Relaxed structures from a DFT study of Al on Cu's site paired with one Cu vacancy in CuAl (C2/m)

They can include metastable forms and reference structures, such as a clean host or a free molecule. Learned potentials proposed many of the starting structures, and made any amorphous part.

A periodic cell (Al51Cu48), relaxed in r2SCAN:
99
Lattice="2.0673 10.164 5.6228 -2.0673 10.164 -5.6228 -11.975 0 -0.0005" pbc="T T T"
Cu -10.21 8.113 -4.325
Cu -5.967 8.121 -4.272
Cu -11.887 10.163 -4.265
Cu -4.267 10.16 -4.338
Cu -10.253 12.213 -4.326
Cu -5.907 12.214 -4.276
Al -2.006 6.106 -3.02
Al -2.007 10.16 -3.028
Al -8 12.206 -3.028
Al -1.999 14.234 -3.043
Al -7.979 8.135 -2.881
Al -10.042 6.082 -2.779
Al -4.039 8.131 -2.824
Al -9.998 10.163 -2.798
Al -4.012 12.194 -2.831
Al -10.025 14.232 -2.797
Al -6.053 6.058 -2.597
Al -12.036 8.152 -2.589
Al -6.055 10.186 -2.596
Al -12.022 12.192 -2.585
Al -6.03 14.224 -2.616
Cu -2.109 4.064 -1.377
Cu -2.155 8.134 -1.355
Cu -2.138 12.192 -1.356
Cu -8.11 14.204 -1.395
Cu -2.143 16.266 -1.362
Cu -9.784 4.07 -1.293
Cu -8.139 6.096 -1.334
Cu -3.798 6.1 -1.302
Cu -8.13 10.191 -1.315
Cu -3.802 10.167 -1.301
Cu -9.763 12.211 -1.255
Cu -3.771 14.201 -1.312
Cu -9.758 16.252 -1.257
Cu -9.801 8.124 -1.25
Al -7.512 0.062 -0.024
Al -4.493 0.059 0.015
Al -10.523 2.03 0.032
Cu -5.994 2.038 -0.009
Al -1.443 2.031 -0.042
Cu -11.972 4.066 -0.011
Al -7.436 4.07 -0.021
Al -4.536 4.068 -0.002
Cu -5.991 6.099 -0.004
Al -1.443 6.094 -0.047
Al -7.441 8.143 0.01
Al -4.551 8.138 -0.008
Cu -0.003 8.134 0.006
Al -10.529 10.162 0.035
Cu -6 10.187 0
Al -1.449 10.166 -0.034
Cu -11.968 12.199 -0.002
Al -4.547 12.198 0.008
Cu -5.978 14.222 -0.031
Al -1.431 14.23 -0.036
Al -4.439 16.168 0.013
Cu -11.969 16.263 -0.001
Al -6.012 18.235 0
Al -10.52 18.301 0.029
Al -1.459 18.291 -0.032
Cu -0.002 20.322 0.001
Al -10.53 6.098 0.051
Al -7.484 12.282 0.073
Al -10.446 14.235 0.082
Al -7.581 16.045 0.138
Cu -2.185 8.126 1.249
Cu -9.821 4.066 1.335
Cu -2.19 4.064 1.264
Cu -8.179 6.104 1.293
Cu -3.839 6.094 1.321
Cu -8.177 10.183 1.311
Cu -3.852 10.174 1.326
Cu -2.193 12.196 1.275
Cu -2.186 16.262 1.293
Cu -9.826 8.131 1.367
Cu -9.838 12.182 1.359
Cu -3.84 14.198 1.364
Cu -9.843 16.29 1.376
Al -6.005 14.242 2.511
Al -5.923 6.065 2.599
Al 0.048 8.128 2.597
Al -5.928 10.188 2.601
Al 0.062 12.189 2.592
Al -1.965 6.098 2.8
Al -7.937 8.124 2.83
Al -1.977 10.156 2.804
Al -7.977 12.242 2.815
Al -1.932 14.227 2.795
Al -4.011 8.132 2.888
Al -9.903 14.234 2.934
Al -9.955 6.103 3.036
Al -9.978 10.145 3.029
Al -3.977 12.213 3.021
Cu -6.025 8.104 4.288
Cu -1.781 8.122 4.332
Cu -7.722 10.172 4.318
Cu -0.093 10.154 4.272
Cu -6.074 12.224 4.25
Cu -1.721 12.21 4.317

A periodic cell (Al51Cu48), relaxed in r2SCAN:
99
Lattice="2.0673 10.164 5.6228 -2.0673 10.164 -5.6228 -11.975 0 -0.0005" pbc="T T T"
Cu -10.204 8.129 -4.338
Cu -5.964 8.159 -4.253
Cu -4.258 10.14 -4.319
Cu -11.902 10.152 -4.27
Cu -10.257 12.218 -4.318
Cu -5.904 12.224 -4.259
Al -2.063 6.107 -3.101
Al -2.006 10.157 -3.023
Al -8.001 12.201 -3.022
Al -2.005 14.243 -3.036
Al -7.974 8.137 -2.884
Al -9.993 6.105 -2.809
Al -4.045 8.089 -2.827
Al -10.014 10.156 -2.804
Al -4.005 12.2 -2.817
Al -10.027 14.235 -2.802
Al -5.987 6.082 -2.686
Al -12.026 8.118 -2.595
Al -6.056 10.201 -2.591
Al -12.041 12.192 -2.589
Al -6.029 14.229 -2.593
Cu -2.15 4.064 -1.36
Cu -8.101 6.092 -1.354
Cu -2.148 8.131 -1.372
Cu -8.127 14.201 -1.363
Cu -2.126 16.266 -1.39
Cu -9.783 4.064 -1.282
Cu -3.797 6.1 -1.315
Cu -8.143 10.173 -1.321
Cu -3.8 10.153 -1.309
Cu -9.787 12.202 -1.28
Cu -2.14 12.217 -1.336
Cu -3.771 14.225 -1.282
Cu -9.776 16.267 -1.292
Cu -9.796 8.134 -1.247
Al -7.507 0.068 -0.016
Al -4.465 0.08 0.018
Al -10.539 2.022 0.031
Cu -5.988 2.035 0.003
Al -1.456 2.018 -0.029
Al -7.432 4.07 -0.021
Al -4.536 4.067 0.016
Cu -0.004 4.064 -0.006
Al -10.525 6.096 0.024
Cu -5.984 6.096 -0.007
Al -1.445 6.096 -0.046
Al -7.432 8.129 -0.001
Al -4.537 8.133 -0.004
Cu -0.003 8.133 -0.005
Al -10.54 10.173 0.037
Cu -5.988 10.169 0.004
Al -1.45 10.176 -0.038
Al -7.432 12.199 -0.009
Al -4.54 12.19 0.009
Cu -0.012 12.216 0
Al -10.54 14.241 0.028
Cu -5.973 14.248 -0.001
Al -7.519 16.181 -0.02
Cu -0.008 16.266 -0.015
Al -10.534 18.285 0.032
Al -5.972 18.263 0
Cu -0.013 20.303 0.001
Al -1.503 14.314 0.055
Al -4.305 16.194 0.099
Al -1.509 18.21 0.056
Cu -2.179 8.135 1.236
Cu -9.828 4.063 1.343
Cu -2.191 4.063 1.274
Cu -8.177 6.1 1.285
Cu -3.832 6.094 1.313
Cu -8.183 10.159 1.299
Cu -3.836 10.166 1.332
Cu -9.839 12.204 1.348
Cu -2.189 12.21 1.292
Cu -8.186 14.208 1.306
Cu -9.828 8.133 1.355
Cu -3.853 14.174 1.377
Cu -9.826 16.266 1.357
Al -5.921 6.075 2.591
Al 0.051 8.122 2.589
Al -5.926 10.181 2.6
Al 0.059 12.189 2.595
Al -5.933 14.227 2.604
Al -1.968 6.106 2.809
Al -7.945 8.127 2.822
Al -1.957 10.15 2.81
Al -7.968 12.193 2.824
Al -1.965 14.272 2.795
Al -3.988 8.129 2.891
Al -9.959 6.105 3.015
Al -9.976 10.154 3.03
Al -3.982 12.181 3.027
Al -9.971 14.249 3.033
Cu -6.014 8.132 4.268
Cu -0.079 10.136 4.281
Cu -7.721 10.151 4.334
Cu -6.075 12.216 4.272
Cu -1.725 12.225 4.306
Cu -1.747 8.116 4.361

A periodic cell (Al51Cu48), relaxed in r2SCAN:
99
Lattice="2.0673 10.164 5.6228 -2.0673 10.164 -5.6228 -11.975 0 -0.0005" pbc="T T T"
Cu -2.066 10.163 -5.62
Cu -10.215 8.131 -4.315
Cu -11.89 10.16 -4.26
Cu -4.258 10.161 -4.33
Cu -10.25 12.211 -4.306
Cu -5.899 12.225 -4.27
Cu -5.99 8.131 -4.235
Al -2.005 6.12 -3.027
Al -2.005 10.142 -3.027
Al -7.991 12.213 -3.026
Al -2.001 14.236 -3.037
Al -9.991 6.131 -2.806
Al -8.067 8.131 -2.792
Al -4.042 8.131 -2.816
Al -9.991 10.131 -2.806
Al -4.008 12.193 -2.823
Al -10.039 14.239 -2.807
Al -6.053 6.081 -2.6
Al -6.054 10.181 -2.6
Al -12.037 12.193 -2.597
Al -6.04 14.232 -2.603
Al -11.972 8.131 -2.523
Cu -2.144 8.131 -1.36
Cu -8.139 14.205 -1.365
Cu -2.151 16.266 -1.353
Cu -9.784 4.08 -1.295
Cu -2.136 4.074 -1.349
Cu -8.125 6.073 -1.337
Cu -3.794 6.102 -1.292
Cu -8.126 10.189 -1.337
Cu -3.794 10.16 -1.293
Cu -9.785 12.182 -1.295
Cu -2.136 12.189 -1.349
Cu -3.784 14.212 -1.309
Cu -9.788 16.264 -1.291
Al -10.474 6.182 -0.061
Al -10.475 10.08 -0.061
Al -7.522 0.082 -0.025
Al -4.462 0.075 0.025
Al -10.521 2.041 0.028
Cu -5.986 2.039 -0.004
Al -1.438 2.038 -0.032
Cu -11.962 4.087 -0.003
Al -7.435 4.064 -0.011
Al -4.535 4.07 0.011
Cu -5.992 6.098 0
Al -1.428 6.106 -0.036
Cu -11.961 8.131 0.005
Al -7.503 8.131 -0.037
Al -4.558 8.131 0
Cu -5.992 10.165 0
Al -1.428 10.155 -0.037
Cu -11.962 12.175 -0.003
Al -7.436 12.199 -0.012
Al -4.535 12.192 0.01
Al -10.521 14.222 0.028
Cu -5.986 14.223 -0.004
Al -1.438 14.224 -0.032
Al -7.522 16.18 -0.025
Al -4.462 16.187 0.025
Cu 0.001 16.264 0.004
Al -10.525 18.295 0.039
Al -5.994 18.295 0.036
Al -1.459 18.295 -0.021
Cu -2.194 8.131 1.241
Cu -9.834 4.088 1.331
Cu -2.185 4.074 1.279
Cu -8.196 6.114 1.275
Cu -3.846 6.093 1.334
Cu -8.196 10.149 1.275
Cu -3.846 10.169 1.333
Cu -9.835 12.175 1.331
Cu -2.185 12.188 1.279
Cu -8.183 14.215 1.317
Cu -2.191 16.265 1.293
Cu -9.847 8.131 1.375
Cu -3.832 14.201 1.352
Cu -9.823 16.266 1.363
Al -5.937 6.08 2.591
Al 0.039 8.131 2.595
Al -5.937 10.182 2.591
Al 0.066 12.19 2.585
Al -5.924 14.213 2.596
Al -1.967 6.11 2.803
Al -7.952 8.131 2.819
Al -1.967 10.152 2.803
Al -7.971 12.187 2.815
Al -1.941 14.233 2.8
Al -4.002 8.132 2.905
Al -9.974 6.116 3.023
Al -9.974 10.146 3.022
Al -3.973 12.194 3.019
Al -9.97 14.232 3.027
Cu -6.031 8.131 4.29
Cu -7.721 10.162 4.332
Cu -0.084 10.16 4.269
Cu -6.072 12.222 4.258
Cu -1.717 12.214 4.314
Cu -1.775 8.131 4.352

A periodic cell (Al51Cu48), relaxed in r2SCAN:
99
Lattice="2.0673 10.164 5.6228 -2.0673 10.164 -5.6228 -11.975 0 -0.0005" pbc="T T T"
Cu -5.942 8.131 -4.269
Cu -11.901 10.183 -4.263
Cu -4.257 10.156 -4.338
Cu -10.25 12.207 -4.301
Cu -5.914 12.219 -4.268
Al -2.001 6.105 -3.027
Al -2.001 10.157 -3.028
Al -7.999 12.205 -3.023
Al -2.005 14.237 -3.034
Al -9.99 6.17 -2.851
Al -7.936 8.131 -2.856
Al -9.99 10.091 -2.852
Al -4.012 8.131 -2.824
Al -4.015 12.195 -2.829
Al -10.026 14.237 -2.794
Al -11.961 8.131 -2.693
Al -6.038 6.067 -2.591
Al -6.038 10.195 -2.592
Al -12.042 12.195 -2.592
Al -6.045 14.229 -2.599
Cu -2.106 8.131 -1.388
Cu -8.133 14.212 -1.353
Cu -2.151 16.268 -1.358
Cu -9.789 4.083 -1.305
Cu -2.15 4.065 -1.346
Cu -8.136 6.088 -1.334
Cu -3.791 6.099 -1.299
Cu -9.8 8.131 -1.275
Cu -8.136 10.174 -1.334
Cu -3.791 10.163 -1.299
Cu -9.789 12.179 -1.305
Cu -2.15 12.197 -1.346
Cu -3.79 14.212 -1.312
Cu -9.779 16.282 -1.274
Al -7.564 0.043 0.011
Al -4.467 0.072 0.013
Al -10.524 2.04 0.025
Cu -5.995 2.027 -0.004
Al -1.454 2.031 -0.031
Al -7.441 4.062 -0.01
Al -4.546 4.064 0.009
Cu 0.001 4.067 -0.002
Al -10.525 6.097 0.025
Cu -5.988 6.096 0.003
Al -1.44 6.1 -0.044
Cu -11.973 8.131 -0.011
Al -7.436 8.131 0.016
Al -4.533 8.131 -0.014
Al -10.525 10.165 0.024
Cu -5.988 10.167 0.001
Al -1.44 10.162 -0.045
Cu -11.975 12.195 -0.003
Al -7.442 12.2 -0.011
Al -4.547 12.198 0.008
Al -10.524 14.223 0.026
Cu -5.995 14.235 -0.004
Al -1.453 14.231 -0.031
Al -7.564 16.22 0.013
Al -4.467 16.191 0.013
Cu -11.973 16.264 -0.004
Al -1.437 18.295 -0.04
Al -10.462 18.296 0.085
Al -6.049 18.295 0.078
Cu -2.184 8.131 1.235
Cu -9.828 4.071 1.347
Cu -2.194 4.073 1.281
Cu -8.181 6.097 1.299
Cu -3.84 6.091 1.327
Cu -9.831 8.131 1.343
Cu -8.181 10.166 1.298
Cu -3.84 10.171 1.326
Cu -9.828 12.191 1.347
Cu -2.194 12.189 1.28
Cu -8.184 14.219 1.321
Cu -2.189 16.27 1.286
Cu -3.846 14.207 1.354
Cu -9.834 16.243 1.36
Al -5.927 6.088 2.597
Al 0.042 8.131 2.594
Al -5.928 10.175 2.596
Al 0.062 12.189 2.589
Al -5.932 14.221 2.6
Al -1.968 6.111 2.803
Al -7.953 8.131 2.828
Al -1.968 10.151 2.803
Al -7.959 12.19 2.829
Al -1.948 14.231 2.794
Al -3.994 8.132 2.898
Al -9.969 6.111 3.028
Al -9.97 10.152 3.026
Al -3.978 12.197 3.023
Al -9.975 14.23 3.031
Cu -6.013 8.131 4.261
Cu -7.713 10.146 4.348
Cu -0.084 10.158 4.265
Cu -6.066 12.215 4.269
Cu -1.723 12.214 4.311
Cu -1.797 8.131 4.36
Cu -9.906 10.162 5.617

A periodic cell (Al51Cu48), relaxed in r2SCAN:
99
Lattice="2.0673 10.164 5.6228 -2.0673 10.164 -5.6228 -11.975 0 -0.0005" pbc="T T T"
Al -6.603 10.161 -5.608
Cu -10.27 12.218 -4.385
Cu -10.23 8.12 -4.326
Cu -5.874 8.132 -4.305
Cu -11.905 10.183 -4.292
Cu -4.254 10.167 -4.335
Cu -5.92 12.188 -4.272
Al -7.955 8.148 -3.111
Al -2.014 6.066 -3.03
Al -2.011 10.185 -3.035
Al -8.011 12.21 -3.034
Al -2.025 14.227 -3.015
Al -10.018 10.212 -2.853
Al -9.992 6.023 -2.836
Al -4.01 8.129 -2.814
Al -4.034 12.204 -2.809
Al -10.014 14.228 -2.82
Al -12.074 8.138 -2.666
Al -6.043 6.095 -2.605
Al -6.045 10.172 -2.605
Al -12.033 12.212 -2.593
Al -6.051 14.235 -2.591
Cu -8.132 6.161 -1.37
Cu -8.15 10.125 -1.358
Cu -2.152 4.063 -1.348
Cu -3.788 6.095 -1.283
Cu -2.128 8.122 -1.345
Cu -3.786 10.166 -1.291
Cu -9.779 12.186 -1.262
Cu -2.152 12.196 -1.344
Cu -8.141 14.225 -1.344
Cu -3.797 14.233 -1.273
Cu -9.78 16.261 -1.279
Cu -2.149 16.263 -1.346
Al -9.751 8.121 -1.199
Al -10.478 2.109 -0.072
Al -7.514 4.07 -0.092
Al -7.437 16.263 -0.05
Cu -11.965 0.017 -0.003
Cu -5.995 2.03 -0.003
Al -1.454 2.029 -0.02
Cu -0.018 4.025 0.024
Al -4.554 4.057 0.027
Al -10.507 5.912 -0.043
Cu -5.985 6.077 -0.009
Al -1.435 6.082 -0.02
Cu -11.938 8.106 -0.034
Al -4.509 8.128 0.018
Cu -5.976 10.178 -0.014
Al -1.445 10.161 -0.025
Al -7.436 12.193 -0.043
Al -4.538 12.205 0.031
Cu -0.015 12.229 0.008
Al -10.531 14.238 0.027
Cu -5.991 14.232 0.005
Al -1.465 14.239 -0.01
Al -4.542 16.261 0.026
Cu 0.001 16.269 0.003
Al -10.521 18.305 0.012
Cu -5.983 18.295 -0.037
Al -1.437 18.301 -0.03
Al -7.314 8.135 0.058
Al -10.586 10.234 0.129
Cu -8.215 6.083 1.238
Cu -2.217 4.062 1.282
Cu -3.847 6.096 1.35
Cu -9.847 8.108 1.342
Cu -2.181 8.122 1.279
Cu -8.191 10.172 1.278
Cu -3.832 10.161 1.34
Cu -2.201 12.197 1.287
Cu -8.182 14.224 1.286
Cu -2.191 16.264 1.287
Cu -9.851 4.04 1.392
Cu -9.827 12.226 1.379
Cu -3.877 14.235 1.372
Cu -9.827 16.265 1.357
Al -5.951 6.102 2.577
Al 0.06 8.128 2.601
Al -5.929 10.141 2.582
Al 0.051 12.209 2.599
Al -5.984 14.221 2.684
Al -1.961 6.095 2.809
Al -7.971 8.123 2.815
Al -1.952 10.159 2.807
Al -7.921 12.231 2.805
Al -1.979 14.226 2.818
Al -9.965 6.081 3.033
Al -3.978 8.126 3.011
Al -9.959 10.171 3.038
Al -3.979 12.187 3.021
Al -9.915 14.22 3.102
Cu -6.073 8.127 4.264
Cu -1.72 8.126 4.329
Cu -7.712 10.181 4.325
Cu -0.072 10.167 4.275
Cu -6.056 12.183 4.252
Cu -1.728 12.193 4.34
Al -5.369 10.157 5.578

A periodic cell (Al51Cu48), relaxed in r2SCAN:
99
Lattice="2.0673 10.164 5.6228 -2.0673 10.164 -5.6228 -11.975 0 -0.0005" pbc="T T T"
Al -6.601 10.162 -5.618
Cu -10.239 8.126 -4.357
Cu -10.248 12.205 -4.363
Cu -5.881 8.131 -4.303
Cu -11.891 10.163 -4.29
Cu -4.259 10.164 -4.347
Cu -5.915 12.192 -4.277
Al -7.968 8.136 -3.116
Al -2.015 6.087 -3.025
Al -2.01 10.182 -3.038
Al -7.996 12.199 -3.021
Al -2.015 14.225 -3.021
Al -9.994 10.199 -2.851
Al -9.997 6.066 -2.838
Al -4.017 8.136 -2.815
Al -4.033 12.195 -2.81
Al -9.999 14.22 -2.806
Al -6.05 6.098 -2.598
Al -12.053 8.141 -2.649
Al -6.04 10.164 -2.609
Al -12.017 12.198 -2.586
Al -6.053 14.235 -2.595
Cu -2.13 8.131 -1.351
Cu -8.129 10.113 -1.363
Cu -2.143 12.2 -1.352
Cu -9.782 4.065 -1.277
Cu -2.159 4.068 -1.341
Cu -3.797 6.106 -1.288
Cu -8.14 6.158 -1.344
Cu -3.773 10.164 -1.287
Cu -8.129 14.202 -1.342
Cu -3.8 14.229 -1.289
Cu -9.781 16.266 -1.288
Cu -2.156 16.262 -1.344
Al -9.722 8.144 -1.154
Cu -9.759 12.167 -1.239
Al -10.527 2.027 0.025
Cu -5.991 2.032 -0.007
Al -1.46 2.022 -0.03
Cu -0.019 4.033 0.008
Al -7.437 4.082 -0.033
Al -4.551 4.07 0.024
Cu -5.996 6.116 -0.007
Al -1.462 6.094 -0.021
Cu -11.947 8.13 -0.028
Al -4.524 8.141 0.015
Cu -5.974 10.188 -0.036
Al -1.433 10.17 -0.029
Al -4.542 12.199 0.02
Cu -0.01 12.227 0.003
Al -10.529 14.241 0.018
Cu -5.999 14.213 -0.002
Al -1.464 14.238 -0.019
Al -7.437 16.251 -0.047
Al -4.547 16.259 0.019
Cu -0.004 16.265 0.007
Al -10.527 18.295 0.024
Cu -5.985 18.293 -0.039
Al -1.445 18.298 -0.036
Al -10.589 6.015 0.125
Al -7.486 12.111 0.056
Al -7.355 8.227 0.181
Al -10.524 10.244 0.184
Cu -2.208 4.058 1.288
Cu -8.198 6.115 1.278
Cu -3.851 6.104 1.345
Cu -2.188 8.134 1.277
Cu -3.839 10.167 1.347
Cu -2.203 12.199 1.282
Cu -8.183 14.21 1.277
Cu -3.856 14.231 1.347
Cu -2.196 16.268 1.289
Cu -9.825 4.035 1.375
Cu -9.847 8.123 1.369
Cu -9.841 12.249 1.384
Cu -9.829 16.268 1.355
Al -6.003 10.146 2.501
Al -5.942 6.104 2.589
Al 0.058 8.13 2.61
Al 0.051 12.202 2.603
Al -5.932 14.219 2.6
Al -1.969 6.103 2.809
Al -7.987 8.158 2.84
Al -1.945 10.163 2.802
Al -7.957 12.167 2.807
Al -1.974 14.227 2.814
Al -9.966 6.074 3.048
Al -3.98 8.147 3.012
Al -9.9 10.178 2.962
Al -3.982 12.174 3.023
Al -9.973 14.242 3.035
Cu -6.07 8.128 4.26
Cu -1.724 8.131 4.328
Cu -7.711 10.168 4.323
Cu -0.051 10.164 4.251
Cu -6.069 12.204 4.257
Cu -1.73 12.197 4.336
Cu -9.908 10.162 5.614
Al -5.364 10.164 5.562

A periodic cell (Al51Cu48), relaxed in r2SCAN:
99
Lattice="2.0673 10.164 5.6228 -2.0673 10.164 -5.6228 -11.975 0 -0.0005" pbc="T T T"
Al -6.602 10.162 -5.602
Cu -10.237 8.131 -4.359
Cu -10.255 12.197 -4.358
Cu -5.875 8.13 -4.315
Cu -11.899 10.163 -4.28
Cu -4.258 10.165 -4.34
Cu -5.909 12.186 -4.271
Al -7.964 8.13 -3.117
Al -2.013 6.091 -3.029
Al -2.013 10.17 -3.029
Al -8 12.201 -3.025
Al -2.016 14.226 -3.018
Al -10.005 6.067 -2.846
Al -4.018 8.131 -2.81
Al -10.005 10.194 -2.846
Al -4.022 12.191 -2.803
Al -10.015 14.226 -2.816
Al -12.058 8.131 -2.665
Al -6.031 6.097 -2.597
Al -6.031 10.163 -2.597
Al -12.035 12.199 -2.589
Al -6.054 14.218 -2.596
Cu -8.134 6.142 -1.361
Cu -2.119 8.13 -1.374
Cu -8.134 10.12 -1.361
Cu -8.14 14.22 -1.354
Cu -2.153 16.262 -1.357
Cu -9.782 4.085 -1.265
Cu -2.145 4.084 -1.334
Cu -3.77 6.114 -1.262
Cu -3.77 10.148 -1.262
Cu -9.782 12.176 -1.264
Cu -2.145 12.177 -1.334
Cu -3.8 14.243 -1.298
Cu -9.776 16.256 -1.285
Al -9.728 8.131 -1.165
Al -7.429 16.264 -0.057
Al -10.54 2.031 0.018
Cu -5.989 2.029 0
Al -1.469 2.031 -0.022
Al -4.531 4.05 0.019
Cu -0.03 4.045 0.005
Al -7.437 4.069 -0.035
Cu -5.969 6.078 -0.012
Cu -11.958 8.13 -0.042
Cu -5.969 10.182 -0.013
Al -7.437 12.192 -0.035
Al -4.531 12.21 0.02
Cu -0.03 12.217 0.005
Al -10.54 14.23 0.018
Cu -5.989 14.232 0
Al -1.468 14.23 -0.021
Al -4.535 16.263 0.022
Cu -0.004 16.265 -0.003
Al -10.522 18.295 -0.001
Cu -5.981 18.294 -0.045
Al -1.447 18.294 -0.036
Al -10.616 6.027 0.135
Al -1.509 6.176 0.064
Al -7.278 8.13 0.051
Al -4.428 8.13 0.08
Al -1.509 10.085 0.064
Al -10.617 10.234 0.136
Cu -2.2 4.076 1.299
Cu -8.199 6.103 1.258
Cu -8.199 10.157 1.258
Cu -2.2 12.185 1.299
Cu -8.188 14.229 1.265
Cu -9.831 16.262 1.344
Cu -2.19 16.26 1.283
Cu -9.839 4.041 1.368
Cu -3.85 6.073 1.358
Cu -9.846 8.13 1.369
Cu -3.85 10.187 1.358
Cu -9.838 12.219 1.368
Cu -3.842 14.239 1.352
Al -0.004 8.13 2.537
Al -5.937 6.102 2.585
Al -5.937 10.159 2.584
Al 0.052 12.199 2.604
Al -5.932 14.225 2.598
Al -1.979 6.136 2.807
Al -7.944 8.13 2.816
Al -1.978 10.123 2.806
Al -7.948 12.199 2.806
Al -1.955 14.233 2.82
Al -3.914 8.13 2.918
Al -9.958 6.102 3.046
Al -9.959 10.158 3.045
Al -3.986 12.206 3.026
Al -9.968 14.226 3.034
Cu -6.033 8.13 4.239
Cu -1.725 8.13 4.313
Cu -7.709 10.169 4.337
Cu -0.086 10.162 4.265
Cu -6.073 12.204 4.268
Cu -1.733 12.182 4.324
Al -5.362 10.161 5.566
Cu 2.063 10.16 5.619

A periodic cell (Al51Cu48), relaxed in r2SCAN:
99
Lattice="2.0673 10.164 5.6228 -2.0673 10.164 -5.6228 -11.975 0 -0.0005" pbc="T T T"
Al -5.91 8.13 -4.429
Cu -4.324 10.102 -4.397
Cu -10.245 8.13 -4.337
Cu -11.897 10.164 -4.269
Cu -10.251 12.194 -4.335
Cu -5.922 12.163 -4.299
Al -2.019 6.096 -3.038
Al -2.018 10.163 -3.038
Al -8.001 12.201 -3.033
Al -1.997 14.209 -3.041
Al -8.03 8.13 -2.95
Al -10.026 6.098 -2.798
Al -3.973 8.129 -2.791
Al -10.026 10.162 -2.798
Al -4.029 12.175 -2.845
Al -10.007 14.231 -2.807
Al -12.03 8.13 -2.591
Al -12.027 12.196 -2.597
Al -6.041 14.224 -2.607
Al -6.035 6.051 -2.547
Al -6.035 10.209 -2.546
Cu -2.149 4.074 -1.367
Cu -2.15 12.185 -1.366
Cu -8.123 14.23 -1.351
Cu -2.147 16.248 -1.357
Cu -9.774 4.072 -1.282
Cu -8.136 6.1 -1.338
Cu -3.787 6.099 -1.272
Cu -2.13 8.13 -1.324
Cu -8.137 10.16 -1.337
Cu -3.789 10.161 -1.274
Cu -9.774 12.188 -1.282
Cu -3.786 14.203 -1.328
Cu -9.771 16.26 -1.28
Cu -9.793 8.13 -1.248
Al -4.589 16.23 -0.201
Al -1.359 18.294 -0.146
Cu -11.969 0.018 0.004
Al -10.518 2.037 0.023
Al -1.452 2.036 -0.034
Cu -5.995 2.053 -0.003
Cu -11.973 4.063 -0.01
Al -7.439 4.069 -0.021
Al -4.537 4.064 0.015
Al -10.532 6.098 0.045
Cu -5.987 6.101 0.022
Al -1.443 6.092 -0.036
Al -7.443 8.13 0.01
Al -4.545 8.13 0.036
Cu 0 8.13 0.016
Al -10.532 10.162 0.046
Cu -5.987 10.159 0.022
Al -1.444 10.167 -0.036
Cu -11.973 12.197 -0.01
Al -7.439 12.191 -0.021
Al -4.537 12.196 0.015
Al -10.518 14.223 0.023
Cu -5.995 14.206 -0.004
Al -1.452 14.223 -0.034
Cu -11.97 16.242 0.003
Al -7.436 16.26 -0.011
Al -10.515 18.294 0.031
Cu -5.964 18.294 0.028
Cu -2.257 16.32 1.224
Cu -9.82 4.065 1.345
Cu -2.194 4.064 1.279
Cu -8.184 6.098 1.296
Cu -2.198 8.13 1.288
Cu -8.184 10.162 1.297
Cu -9.82 12.195 1.346
Cu -2.194 12.196 1.279
Cu -8.183 14.23 1.287
Cu -3.854 14.26 1.323
Cu -3.839 6.094 1.357
Cu -9.863 8.13 1.384
Cu -3.839 10.165 1.357
Cu -9.83 16.26 1.353
Al -5.925 6.112 2.603
Al -5.925 10.147 2.603
Al 0.07 12.215 2.582
Al -5.933 14.223 2.59
Al -0.012 8.13 2.68
Al -1.916 6.12 2.768
Al -7.962 8.13 2.826
Al -1.916 10.139 2.769
Al -7.94 12.193 2.816
Al -1.961 14.248 2.778
Al -9.969 6.096 3.031
Al -9.969 10.164 3.031
Al -3.974 12.2 3.016
Al -9.959 14.227 3.026
Al -3.904 8.13 3.102
Cu -6.058 8.13 4.274
Cu -7.703 10.164 4.343
Cu -0.08 10.176 4.267
Cu -6.056 12.194 4.272
Cu -1.718 12.221 4.295
Al -2.521 10.194 5.422
Al -5.369 10.164 5.612
